Relaxed crystal structures

La2GaI2 (P-3m1), relaxed in r2SCAN+rVV10:
{"group": "P-3m1", "cell": {"a": 4.323, "c": 11.437}, "sites": [["La", "2d", "1/3", "2/3", 0.1657], ["Ga", "1a", 0, 0, 0], ["I", "2d", "1/3", "2/3", 0.6502]]}

La3Br2 (P-3m1), relaxed in r2SCAN+rVV10:
{"group": "P-3m1", "cell": {"a": 3.951, "c": 12.978}, "sites": [["La", "2d", "1/3", "2/3", 0.223], ["La", "1a", 0, 0, 0], ["Br", "2d", "1/3", "2/3", 0.6212]]}

La2TeBr2 (P-3m1), relaxed in r2SCAN+rVV10:
{"group": "P-3m1", "cell": {"a": 4.407, "c": 10.155}, "sites": [["La", "2d", "1/3", "2/3", 0.1823], ["Te", "1a", 0, 0, 0], ["Br", "2d", "1/3", "2/3", 0.6431]]}

La2PoI2 (P-3m1), relaxed in r2SCAN+rVV10:
{"group": "P-3m1", "cell": {"a": 4.55, "c": 11.092}, "sites": [["La", "2d", "1/3", "2/3", 0.169], ["Po", "1a", 0, 0, 0], ["I", "2d", "1/3", "2/3", 0.6506]]}

La2RuI2 (P-3m1), relaxed in PBE:
{"group": "P-3m1", "cell": {"a": 4.332, "c": 11.716}, "sites": [["La", "2d", "1/3", "2/3", 0.1332], ["Ru", "1a", 0, 0, 0], ["I", "2d", "1/3", "2/3", 0.6816]]}

La2I3 (P-3m1), relaxed in r2SCAN+rVV10:
{"group": "P-3m1", "cell": {"a": 4.101, "c": 12.557}, "sites": [["La", "2d", "1/3", "2/3", 0.1868], ["I", "1a", 0, 0, 0], ["I", "2d", "1/3", "2/3", 0.6378]]}

La2PoI2 (P-3m1), relaxed in PBE:
{"group": "P-3m1", "cell": {"a": 4.614, "c": 11.849}, "sites": [["La", "2d", "1/3", "2/3", 0.1562], ["Po", "1a", 0, 0, 0], ["I", "2d", "1/3", "2/3", 0.676]]}

La2TeI2 (P-3m1), relaxed in PBE:
{"group": "P-3m1", "cell": {"a": 4.56, "c": 11.791}, "sites": [["La", "2d", "1/3", "2/3", 0.1498], ["Te", "1a", 0, 0, 0], ["I", "2d", "1/3", "2/3", 0.6788]]}
